Relaxed structures from a DFT study of interstitial C near the interface of SiO2 on the polar faces of 4H-SiC

They can include metastable forms and reference structures, such as a clean host or a free molecule. Learned potentials proposed many of the starting structures, and made any amorphous part.

A periodic cell (C92H8O63Si120, charge -2), relaxed in r2SCAN:
283
Lattice="11.0972 0 0 -0.4268 11.089 0 -0.8096 0.6209 25.9901" pbc="T T T"
C 4.07 4.633 0.502
C 4.939 1.634 0.631
C 3.179 7.622 0.612
C 10.858 0.108 0.744
C 7.969 1.038 0.718
C 1.894 2.38 0.74
C 0.978 5.299 0.711
C 6.166 6.861 0.682
C 8.282 9.025 0.68
C 2.325 10.558 0.737
C 10.022 3.049 0.767
C 7.041 3.887 0.756
C 9.189 6.065 0.796
C 0.189 8.287 0.781
C 5.312 9.813 0.762
Si 3.633 2.895 1.226
Si 2.76 5.851 1.163
Si 6.605 2.172 1.333
Si 5.748 5.127 1.286
Si 7.861 7.32 1.338
Si 4.886 8.083 1.32
Si 1.902 8.816 1.327
Si 7.041 10.318 1.259
Si 4.042 11.04 1.347
Si 1.467 0.659 1.364
Si 0.613 3.576 1.37
Si 8.745 4.315 1.375
Si -0.219 6.583 1.42
Si 9.99 9.496 1.362
Si 9.641 1.361 1.48
C 3.628 2.895 3.143
C 2.757 5.841 3.107
C 1.475 0.665 3.237
C 6.604 2.147 3.213
C 0.625 3.606 3.241
C 8.743 4.354 3.24
C 5.738 5.109 3.177
C 7.883 7.318 3.215
C 4.887 8.069 3.197
C 1.912 8.802 3.208
C 10.006 9.518 3.238
C 7.043 10.308 3.172
C 4.043 11.031 3.219
C 9.611 1.384 3.309
C -0.216 6.57 3.267
Si 6.18 0.425 3.848
Si 3.193 1.174 3.843
Si 5.319 3.383 3.83
Si 2.347 4.123 3.809
Si 7.449 5.592 3.844
Si 4.457 6.338 3.813
Si 1.502 7.071 3.839
Si 6.599 8.568 3.83
Si 0.218 1.892 3.908
Si 8.31 2.63 3.877
Si 10.451 4.843 3.879
Si 9.589 7.802 3.88
Si 3.614 9.301 3.852
Si 0.626 10.022 3.867
Si 8.734 10.748 3.89
C 6.18 0.413 5.731
C 3.192 1.167 5.733
C 8.312 2.63 5.747
C 5.324 3.377 5.718
C 2.349 4.124 5.708
C 10.448 4.851 5.748
C 7.454 5.594 5.725
C 4.462 6.339 5.708
C 1.497 7.074 5.725
C 6.598 8.563 5.723
C 3.614 9.295 5.736
C 0.209 1.894 5.774
C 9.591 7.806 5.755
C 0.628 10.023 5.752
C 8.733 10.753 5.764
Si 5.742 5.107 6.349
Si 1.49 0.661 6.391
Si 9.589 1.394 6.388
Si 6.602 2.136 6.364
Si 3.621 2.889 6.372
Si 0.644 3.63 6.369
Si 8.736 4.359 6.372
Si 2.765 5.845 6.369
Si -0.21 6.577 6.37
Si 7.872 7.324 6.364
Si 4.891 8.062 6.371
Si 1.915 8.795 6.387
Si 10.019 9.53 6.399
Si 7.023 10.277 6.396
Si 4.045 11.016 6.375
C 6.605 2.127 8.225
C 0.644 3.635 8.229
C 8.737 4.356 8.24
C 5.742 5.111 8.214
C 2.757 5.848 8.246
C -0.206 6.582 8.238
C 7.87 7.33 8.23
C 4.044 11.006 8.248
C 1.487 0.66 8.26
C 9.589 1.391 8.252
C 3.623 2.883 8.25
C 4.894 8.058 8.257
C 1.916 8.798 8.269
C 10.02 9.535 8.273
C 7.023 10.28 8.278
Si 6.994 3.853 8.845
Si 9.169 6.111 8.836
Si 7.884 0.921 8.93
Si 4.912 1.633 8.898
Si 1.901 2.397 8.891
Si 10.049 3.108 8.861
Si 4.041 4.626 8.884
Si 1.062 5.344 8.912
Si 6.17 6.824 8.897
Si 3.194 7.561 8.925
Si 0.207 8.301 8.907
Si 8.304 9.045 8.909
Si 5.315 9.781 8.929
Si 2.345 10.528 8.917
Si -0.649 11.268 8.918
C 1.885 2.408 10.749
C 10.061 3.1 10.715
C 6.982 3.844 10.691
C 4.037 4.642 10.743
C 9.169 6.116 10.679
C 7.888 0.929 10.837
C 4.919 1.624 10.759
C 1.055 5.344 10.815
C 6.171 6.818 10.785
C 3.193 7.562 10.825
C 0.204 8.297 10.788
C 8.303 9.041 10.793
C 5.315 9.78 10.823
C 2.344 10.534 10.799
C -0.648 11.275 10.801
Si 8.73 4.347 11.121
Si 3.618 2.892 11.331
Si 1.505 0.699 11.433
Si 5.747 5.071 11.414
Si -0.247 6.562 11.412
Si 7.882 7.291 11.401
Si 1.912 8.812 11.428
Si 10.022 9.546 11.401
Si 7.026 10.279 11.449
Si 9.604 1.428 11.472
Si 6.583 2.165 11.495
Si 0.632 3.621 11.477
Si 2.765 5.821 11.482
Si 4.907 8.054 11.473
Si 4.037 11.028 11.504
C 8.733 4.331 12.841
C 3.849 2.678 13.016
C 1.517 0.703 13.29
C 5.781 5.054 13.291
C -0.277 6.541 13.311
C 7.901 7.256 13.292
C 1.892 8.821 13.294
C 10.025 9.555 13.262
C 7.042 10.265 13.332
C 9.623 1.451 13.445
C 0.57 3.639 13.43
C 2.76 5.853 13.395
C 4.922 8.034 13.403
C 4.063 10.958 13.424
C 6.652 2.165 13.454
Si 7.606 5.408 13.817
Si 8.368 2.863 13.911
Si 10.195 4.793 13.862
Si 4.538 6.274 13.939
Si 1.432 7.105 13.909
Si 9.596 7.812 13.852
Si 0.624 10.065 13.892
Si 8.745 10.779 13.93
Si 6.189 0.418 13.979
Si 3.245 1.226 14.037
Si 0.278 1.881 14.01
Si 6.659 8.514 13.961
Si 3.584 9.23 14.031
Si 5.269 3.368 14.065
Si 2.14 4.279 14.302
C 3.449 3.076 14.493
C 8.748 4.415 15.156
H 1.279 7.251 15.354
O 9.526 7.944 15.489
O 0.528 10.153 15.549
O 6.096 0.382 15.611
O 3.006 0.616 15.625
O 4.759 6.2 15.575
O 6.979 8.563 15.605
O 3.348 8.91 15.646
O 8.725 10.524 15.57
O 0.501 1.652 15.677
O 5.872 3.762 15.673
O 1.557 4.803 15.795
Si 8.477 9.012 16.125
Si 1.532 0.45 16.218
H 8.729 4.464 16.242
Si 5.173 4.928 16.515
Si 6.227 0.776 17.144
H 10.456 1.797 17.099
Si 3.123 8.291 17.123
O 3.775 4.494 17.246
Si 2.322 5.215 17.153
O 2.481 6.816 17.24
O 7.463 1.798 17.316
O 4.893 1.508 17.737
O 8.731 8.967 17.706
O 6.112 5.43 17.752
O 4.591 8.242 17.789
O 1.149 11.509 17.845
O 10.045 1.629 17.963
O 6.094 10.478 17.953
O 2.162 9.179 18.09
Si 8.609 2.191 18.371
O 8.657 3.811 18.549
O 1.526 4.682 18.469
O 8.906 6.502 18.732
Si 5.583 9.123 18.674
Si 1.482 10.363 18.946
Si 8.374 8.018 18.953
Si 4.539 2.249 19.129
O 6.774 8.129 19.131
O 2.967 2.597 19.301
Si 5.801 5.111 19.321
O 5.419 3.546 19.438
Si 8.638 5.104 19.515
Si 1.89 3.716 19.71
O 0.081 10.002 19.669
O 8.182 1.469 19.768
H 4.754 5.962 19.887
O 4.812 9.576 20.013
O 0.517 3.027 20.242
O 7.171 5.27 20.184
O 2.479 10.738 20.2
O 4.976 1.198 20.279
O 9.058 8.602 20.288
O 9.748 4.888 20.673
Si 4.038 10.813 20.672
Si -0.997 9.705 20.821
O 2.461 4.603 20.981
Si 8.675 1.181 21.266
Si -0.546 3.634 21.312
O 9.267 11.005 21.318
O 9.507 2.492 21.748
O 1.061 6.703 21.762
O -0.231 9.042 22.092
O 7.354 0.939 22.199
Si 1.639 5.25 22.217
O 4.494 10.722 22.231
O 0.367 4.255 22.529
Si 0.195 7.647 22.754
Si 5.626 11.545 23.058
O 9.964 6.806 23.194
O 2.5 5.533 23.56
O 5.251 1.601 23.843
O 1.138 7.923 24.049
O 8.834 4.461 24.087
O 4.087 3.706 24.207
O 2.637 1.574 24.345
O 9.788 2.038 24.31
O 5.078 5.988 24.3
O 3.94 8.18 24.253
O 6.679 8.248 24.261
O 2.394 10.111 24.319
O 8.711 10.383 24.316
O 6.162 10.653 24.285
O 0.008 11.237 24.317
Si 9.594 5.878 24.457
Si 3.676 5.181 24.618
Si 4.081 2.212 24.743
Si 5.325 7.512 24.808
Si 2.446 8.558 24.758
Si 7.318 9.675 24.82
Si 1.508 11.316 24.889
Si 9.642 11.627 24.874
Si 8.812 3.123 25.034
O 7.465 2.134 25.308
O -0.091 5.665 25.27
O 8.549 6.764 25.335
H 1.004 3.014 25.635
H 6.262 4.497 25.652
H -0.641 8.861 25.676
H 4.471 10.444 25.66

A periodic cell (C92H8O63Si120, charge +1, net moment 1 μB), relaxed in r2SCAN:
283
Lattice="11.0972 0 0 -0.4268 11.089 0 -0.8096 0.6209 25.9901" pbc="T T T"
C 4.06 4.665 0.481
C 4.928 1.665 0.643
C 3.174 7.653 0.608
C 7.963 1.067 0.719
C 1.887 2.41 0.744
C 0.975 5.328 0.711
C 6.162 6.891 0.68
C 8.284 9.049 0.697
C 2.32 10.587 0.742
C 10.854 0.136 0.753
C 10.016 3.079 0.771
C 7.035 3.917 0.757
C 9.188 6.093 0.796
C 0.188 8.316 0.786
C 5.304 9.845 0.77
Si 2.757 5.882 1.149
Si 3.625 2.93 1.219
Si 6.598 2.203 1.328
Si 5.74 5.158 1.269
Si 7.858 7.345 1.336
Si 4.881 8.113 1.313
Si 1.9 8.845 1.323
Si 7.037 10.347 1.25
Si 4.034 11.071 1.348
Si 1.462 0.689 1.362
Si 0.608 3.607 1.366
Si 8.74 4.345 1.37
Si -0.221 6.612 1.416
Si 9.989 9.524 1.364
Si 9.636 1.391 1.478
C 3.624 2.931 3.148
C 2.756 5.873 3.108
C 1.475 0.698 3.244
C 6.6 2.182 3.218
C 0.624 3.639 3.247
C 8.741 4.387 3.245
C 5.733 5.141 3.174
C 7.881 7.347 3.22
C 4.884 8.101 3.199
C 1.911 8.834 3.215
C 10.008 9.549 3.246
C 7.04 10.341 3.175
C 4.039 11.066 3.227
C 9.608 1.417 3.314
C -0.215 6.601 3.272
Si 6.177 0.46 3.839
Si 3.19 1.21 3.837
Si 5.316 3.418 3.82
Si 2.345 4.158 3.801
Si 7.443 5.623 3.834
Si 4.454 6.371 3.801
Si 1.503 7.102 3.831
Si 6.598 8.601 3.815
Si 3.613 9.336 3.844
Si 0.217 1.925 3.901
Si 8.305 2.663 3.868
Si 10.45 4.874 3.872
Si 9.588 7.833 3.87
Si 0.627 10.056 3.861
Si 8.734 10.78 3.878
C 6.179 0.451 5.737
C 3.193 1.207 5.743
C 5.322 3.416 5.726
C 2.35 4.16 5.718
C 7.449 5.628 5.73
C 4.461 6.375 5.711
C 1.501 7.105 5.732
C 6.598 8.598 5.719
C 3.615 9.336 5.743
C 0.211 1.929 5.78
C 8.308 2.665 5.752
C 10.45 4.882 5.755
C 9.593 7.839 5.757
C 0.632 10.061 5.761
C 8.736 10.788 5.762
Si 5.737 5.146 6.341
Si 7.872 7.36 6.342
Si 4.892 8.099 6.348
Si 1.493 0.7 6.383
Si 9.589 1.429 6.365
Si 6.597 2.174 6.353
Si 3.621 2.929 6.361
Si 0.648 3.662 6.361
Si 8.735 4.394 6.354
Si 2.771 5.878 6.363
Si -0.208 6.611 6.354
Si 1.917 8.829 6.37
Si 10.021 9.564 6.379
Si 7.027 10.313 6.37
Si 4.045 11.06 6.366
C 9.591 1.43 8.244
C 6.597 2.17 8.241
C 0.654 3.664 8.246
C 8.74 4.394 8.238
C 5.736 5.154 8.231
C -0.203 6.616 8.239
C 7.871 7.37 8.224
C 4.895 8.101 8.25
C 1.495 0.702 8.282
C 3.624 2.928 8.264
C 2.769 5.88 8.271
C 1.918 8.828 8.269
C 10.025 9.57 8.271
C 7.032 10.321 8.264
C 4.046 11.058 8.27
Si 10.049 3.145 8.836
Si 7 3.903 8.824
Si 9.168 6.15 8.809
Si -0.225 0.214 8.886
Si 7.888 0.96 8.893
Si 4.899 1.698 8.901
Si 1.923 2.439 8.898
Si 4.045 4.651 8.899
Si 1.064 5.381 8.897
Si 6.172 6.873 8.874
Si 3.201 7.603 8.905
Si 0.21 8.335 8.889
Si 8.308 9.084 8.879
Si 5.33 9.821 8.885
Si 2.346 10.547 8.899
C 10.061 3.136 10.706
C 6.987 3.906 10.683
C 9.162 6.157 10.662
C 7.897 0.973 10.813
C 4.903 1.707 10.823
C 1.926 2.446 10.811
C 4.049 4.656 10.814
C 1.062 5.375 10.819
C 6.172 6.885 10.782
C 3.212 7.601 10.831
C 0.208 8.327 10.793
C 8.308 9.086 10.782
C 5.345 9.828 10.784
C 2.353 10.539 10.807
C -0.65 11.312 10.788
Si 8.736 4.395 11.095
Si 1.501 0.709 11.364
Si 9.605 1.468 11.441
Si 6.622 2.22 11.429
Si 0.616 3.649 11.445
Si 5.772 5.157 11.393
Si -0.263 6.585 11.377
Si 7.888 7.343 11.376
Si 1.92 8.805 11.435
Si 10.018 9.58 11.364
Si 7.045 10.332 11.421
Si 4.075 11.051 11.394
Si 3.624 2.943 11.459
Si 2.775 5.875 11.455
Si 4.917 8.13 11.453
C 8.726 4.374 12.822
C 1.523 0.685 13.231
C 5.792 5.198 13.292
C -0.343 6.513 13.278
C 7.899 7.321 13.28
C 1.693 8.701 13.321
C 9.971 9.603 13.257
C 7.06 10.349 13.318
C 4.164 11.013 13.276
C 9.611 1.493 13.445
C 6.644 2.258 13.372
C 3.617 2.944 13.419
C 0.579 3.631 13.423
C 2.771 5.882 13.374
C 4.919 8.287 13.425
Si 0.557 10.07 13.729
Si 7.634 5.489 13.804
Si 9.588 7.835 13.841
Si 6.241 0.514 13.943
Si 3.256 1.166 13.886
Si 8.363 2.927 13.884
Si 10.178 4.796 13.852
Si 1.322 6.969 13.9
C 4.176 9.611 13.892
Si 8.732 10.834 13.938
Si 0.266 1.865 13.987
Si 5.361 3.49 13.955
Si 2.271 4.189 14.039
Si 4.511 6.431 13.986
Si 6.699 8.61 13.961
Si 2.687 9.186 14.778
C 8.716 4.444 15.154
H 1.196 6.982 15.364
O 1.22 10.123 15.384
O 3.123 1.07 15.548
O 9.584 7.991 15.472
O 6.061 0.457 15.553
O 0.523 1.469 15.645
O 5.509 3.658 15.588
O 4.699 6.171 15.616
O 7.023 8.613 15.593
O 8.798 10.546 15.571
O 2.011 4.381 15.669
O 3.007 8.396 16.094
Si 8.516 9.034 16.139
Si 1.752 0.543 16.225
H 8.7 4.479 16.239
Si 5.135 4.904 16.556
Si 6.175 0.639 17.145
H 10.411 1.657 17.113
Si 2.326 4.84 17.197
O 7.467 1.583 17.363
O 3.864 4.432 17.447
O 2.19 6.417 17.517
Si 2.855 7.872 17.614
O 4.875 1.413 17.745
O 6.222 5.278 17.687
O 8.771 8.953 17.704
O 5.841 10.226 17.791
O 1.407 11.317 17.786
O 10.046 1.478 17.987
O 4.366 7.93 18.154
O 1.432 4.081 18.298
Si 8.61 2.077 18.395
O 8.686 3.712 18.438
O 1.862 8.834 18.434
O 8.98 6.447 18.681
Si 5.514 8.929 18.726
Si 8.415 7.954 18.929
O 6.798 7.995 19.008
Si 1.473 10.269 19.079
Si 4.626 2.121 19.189
Si 5.913 4.971 19.293
O 5.544 3.406 19.418
Si 8.744 5.009 19.426
O 3.064 2.427 19.454
Si 1.873 3.466 19.747
O 0.02 10.232 19.745
O 8.179 1.431 19.81
H 4.863 5.823 19.839
O 7.29 5.166 20.124
O 4.955 9.469 20.127
O 9.079 8.593 20.243
O 2.581 10.623 20.212
O 5.123 1.043 20.27
O 0.56 2.757 20.369
O 9.898 4.756 20.52
Si 4.13 10.703 20.739
O 2.364 4.598 20.831
Si 10.055 9.726 20.863
Si 8.627 1.166 21.334
Si -0.512 3.527 21.334
O 9.169 10.959 21.406
O 1.048 6.696 21.718
O 9.459 2.482 21.789
Si 1.631 5.239 22.146
O -0.219 9.029 22.066
O 7.301 0.958 22.242
O 4.499 10.669 22.305
O 0.384 4.229 22.509
Si 0.208 7.636 22.741
Si 5.606 11.54 23.125
O 9.973 6.803 23.179
O 2.541 5.515 23.456
O 5.21 1.594 23.867
O 1.165 7.916 24.021
O 8.831 4.486 24.088
O 4.111 3.727 24.213
O 9.781 2.063 24.321
O 5.078 6.021 24.287
O 3.944 8.217 24.252
O 6.686 8.274 24.26
O 2.377 10.139 24.315
O 8.711 10.402 24.326
O -0.002 11.257 24.318
O 2.61 1.616 24.358
O 6.164 10.68 24.355
Si 9.594 5.899 24.459
Si 3.677 5.206 24.579
Si 2.447 8.586 24.748
Si 4.057 2.24 24.759
Si 5.327 7.542 24.802
Si 7.329 9.687 24.839
Si 1.496 11.345 24.89
Si 9.636 11.651 24.881
Si 8.803 3.15 25.035
O 7.453 2.166 25.312
O -0.088 5.689 25.271
O 8.558 6.798 25.337
H 0.996 3.043 25.639
H 6.259 4.524 25.652
H -0.643 8.892 25.68
H 4.456 10.476 25.669

A periodic cell (C92H8O63Si120, charge -2), relaxed in r2SCAN:
283
Lattice="11.0972 0 0 -0.4268 11.089 0 -0.8096 0.6209 25.9901" pbc="T T T"
C 4.058 4.649 0.482
C 4.927 1.649 0.632
C 3.171 7.638 0.611
C 10.849 0.12 0.749
C 7.96 1.053 0.714
C 1.883 2.395 0.737
C 0.971 5.314 0.708
C 6.158 6.876 0.679
C 8.278 9.035 0.69
C 2.316 10.573 0.739
C 10.012 3.065 0.767
C 7.032 3.902 0.753
C 9.182 6.078 0.795
C 0.183 8.301 0.781
C 5.3 9.828 0.765
Si 3.622 2.913 1.22
Si 2.753 5.866 1.157
Si 6.595 2.188 1.33
Si 5.737 5.142 1.276
Si 7.853 7.331 1.341
Si 4.877 8.098 1.319
Si 1.895 8.831 1.328
Si 7.032 10.332 1.254
Si 4.032 11.055 1.348
Si 1.458 0.674 1.364
Si 0.604 3.592 1.367
Si 8.735 4.33 1.374
Si -0.226 6.598 1.418
Si 9.984 9.509 1.367
Si 9.631 1.377 1.478
C 3.619 2.914 3.139
C 2.751 5.857 3.102
C 1.468 0.683 3.236
C 6.595 2.166 3.21
C 0.618 3.624 3.237
C 8.735 4.371 3.239
C 5.729 5.126 3.17
C 7.876 7.331 3.215
C 4.88 8.085 3.195
C 1.906 8.819 3.209
C 10.001 9.534 3.239
C 7.035 10.325 3.167
C 4.035 11.05 3.219
C 9.602 1.402 3.306
C -0.221 6.586 3.265
Si 6.173 0.443 3.845
Si 3.185 1.194 3.842
Si 5.31 3.402 3.827
Si 2.34 4.142 3.806
Si 7.438 5.608 3.843
Si 4.449 6.354 3.81
Si 1.497 7.086 3.836
Si 6.593 8.585 3.825
Si 0.209 1.911 3.903
Si 8.299 2.648 3.874
Si 10.445 4.859 3.876
Si 9.582 7.817 3.877
Si 3.608 9.32 3.851
Si 0.62 10.041 3.866
Si 8.726 10.765 3.884
C 6.174 0.434 5.727
C 3.186 1.19 5.733
C 8.3 2.65 5.743
C 5.316 3.399 5.718
C 2.342 4.145 5.707
C 10.444 4.867 5.745
C 7.443 5.612 5.725
C 4.456 6.357 5.705
C 1.495 7.088 5.722
C 9.586 7.822 5.749
C 6.593 8.581 5.715
C 3.611 9.318 5.735
C 0.624 10.046 5.749
C 0.2 1.917 5.766
C 8.726 10.772 5.754
Si 1.481 0.689 6.385
Si 9.579 1.414 6.375
Si 6.591 2.156 6.362
Si 3.613 2.914 6.369
Si 0.64 3.648 6.37
Si 8.73 4.378 6.365
Si 5.732 5.128 6.356
Si 2.765 5.862 6.375
Si -0.214 6.595 6.363
Si 7.867 7.343 6.359
Si 4.888 8.081 6.363
Si 1.91 8.812 6.376
Si 10.012 9.549 6.388
Si 7.018 10.294 6.387
Si 4.042 11.042 6.377
C 9.576 1.413 8.235
C 6.591 2.15 8.227
C 3.613 2.914 8.249
C 0.646 3.652 8.236
C 8.736 4.378 8.229
C 5.732 5.132 8.229
C -0.207 6.601 8.226
C 7.867 7.349 8.224
C 4.894 8.077 8.243
C 1.911 8.814 8.249
C 1.475 0.698 8.255
C 2.765 5.864 8.261
C 10.013 9.555 8.256
C 7.018 10.296 8.264
C 4.041 11.041 8.255
Si 10.042 3.126 8.846
Si 6.998 3.877 8.836
Si 9.17 6.134 8.829
Si 7.874 0.934 8.911
Si 4.888 1.687 8.907
Si 1.914 2.426 8.911
Si 4.039 4.631 8.918
Si 1.06 5.369 8.908
Si 6.17 6.85 8.905
Si 3.199 7.589 8.918
Si 0.2 8.324 8.892
Si 8.301 9.063 8.905
Si 5.314 9.792 8.919
Si 2.326 10.549 8.882
Si -0.666 11.286 8.896
C 10.055 3.113 10.697
C 6.996 3.864 10.676
C 9.18 6.138 10.669
C 2.311 10.565 10.734
C 7.876 0.934 10.806
C 4.886 1.704 10.79
C 1.91 2.442 10.8
C 4.045 4.637 10.813
C 1.063 5.367 10.805
C 6.175 6.85 10.795
C 3.201 7.599 10.81
C 0.194 8.323 10.764
C 8.301 9.06 10.785
C 5.308 9.793 10.805
C -0.676 11.297 10.77
Si 8.738 4.375 11.105
Si 1.458 0.712 11.39
Si 5.783 5.105 11.407
Si -0.232 6.595 11.401
Si 7.898 7.315 11.407
Si 1.9 8.849 11.388
Si 10.016 9.57 11.407
Si 4.016 11.061 11.374
Si 9.581 1.44 11.452
Si 6.598 2.166 11.454
Si 3.604 2.922 11.502
Si 0.608 3.646 11.454
Si 2.778 5.878 11.462
Si 4.898 8.079 11.537
Si 7.017 10.289 11.452
C 8.754 4.352 12.825
C 1.397 0.763 13.222
C 1.893 8.947 13.217
C 3.903 11.076 13.173
C 6.591 2.121 13.35
C 5.838 5.042 13.284
C -0.212 6.591 13.293
C 7.967 7.269 13.294
C 10.02 9.604 13.265
C 7.034 10.257 13.323
C 9.56 1.474 13.424
C 3.561 2.945 13.45
C 0.562 3.664 13.402
C 2.805 5.888 13.36
C 5.014 7.963 13.445
Si 10.213 4.832 13.846
Si 7.651 5.447 13.8
Si 9.657 7.853 13.835
Si 3.099 1.104 13.917
Si 8.316 2.872 13.859
Si 5.348 3.354 13.947
Si 4.584 6.261 13.937
Si 1.523 7.191 13.895
C 2.92 9.986 13.855
Si 0.675 10.13 13.877
Si 8.717 10.789 13.918
Si 0.191 1.918 13.987
Si 2.256 4.219 14.023
Si 6.705 8.511 13.993
Si 5.613 11.322 14.02
Si 4.239 9.223 14.761
C 8.724 4.414 15.142
H 1.33 7.189 15.346
O 9.659 7.978 15.475
O 0.622 10.262 15.539
O 6.026 0.773 15.575
O 2.929 1.153 15.58
O 5.529 3.547 15.593
O 4.746 6.048 15.585
O 7.112 8.475 15.629
O 8.733 10.537 15.564
O 0.398 1.69 15.664
O 1.985 4.468 15.656
O 3.375 8.357 15.911
Si 8.582 9.011 16.118
Si 1.539 0.579 16.2
H 8.701 4.456 16.229
Si 5.152 4.798 16.527
Si 6.157 0.761 17.148
H 10.377 1.714 17.071
Si 2.361 4.937 17.154
O 7.412 1.737 17.438
O 3.861 4.391 17.435
Si 3.004 7.99 17.404
O 2.334 6.519 17.46
O 6.229 5.205 17.673
O 8.865 8.978 17.697
O 5.923 10.326 17.733
O 1.291 11.473 17.811
O 4.853 1.434 17.863
O 10.02 1.527 17.957
O 4.407 8.065 18.216
O 1.942 8.968 18.156
O 1.432 4.261 18.304
Si 8.614 2.133 18.415
O 8.726 3.76 18.544
O 8.996 6.486 18.723
Si 5.588 9.049 18.683
Si 8.457 8.011 18.911
Si 1.506 10.309 18.937
O 6.846 8.077 18.981
Si 4.561 2.196 19.255
Si 5.87 5.028 19.271
O 2.985 2.484 19.465
O 5.455 3.491 19.526
Si 8.708 5.077 19.483
Si 1.83 3.564 19.709
O 0.109 10.153 19.738
O 8.201 1.442 19.826
H 4.838 5.939 19.753
O 7.233 5.245 20.13
O 5.132 9.658 20.104
O 2.638 10.588 20.105
O 0.487 2.886 20.319
O 9.095 8.631 20.258
O 5.02 1.184 20.424
O 9.804 4.854 20.653
Si 4.141 10.757 20.713
Si -0.986 9.74 20.84
O 2.354 4.63 20.858
Si 8.659 1.168 21.333
Si -0.556 3.59 21.352
O 9.257 11.001 21.394
O 1.038 6.71 21.744
O 9.454 2.504 21.814
O -0.221 9.048 22.096
O 7.334 0.913 22.246
Si 1.62 5.251 22.164
O 4.484 10.646 22.301
O 0.374 4.244 22.538
Si 0.192 7.65 22.753
Si 5.604 11.519 23.098
O 9.957 6.815 23.191
O 2.531 5.522 23.479
O 5.221 1.588 23.849
O 1.145 7.911 24.045
O 8.827 4.474 24.085
O 4.097 3.714 24.207
O 2.616 1.593 24.35
O 9.784 2.052 24.327
O 5.076 6.004 24.289
O 3.933 8.193 24.254
O 6.675 8.262 24.258
O 2.374 10.121 24.318
O 8.703 10.393 24.324
O 6.152 10.668 24.346
O -0.004 11.246 24.319
Si 9.587 5.89 24.457
Si 3.672 5.192 24.587
Si 4.064 2.221 24.747
Si 5.32 7.526 24.804
Si 2.439 8.569 24.757
Si 7.317 9.68 24.835
Si 1.495 11.329 24.891
Si 9.633 11.637 24.882
Si 8.801 3.138 25.036
O 7.45 2.155 25.304
O -0.096 5.677 25.267
O 8.544 6.778 25.335
H 0.992 3.028 25.632
H 6.255 4.51 25.649
H -0.648 8.878 25.676
H 4.454 10.458 25.664
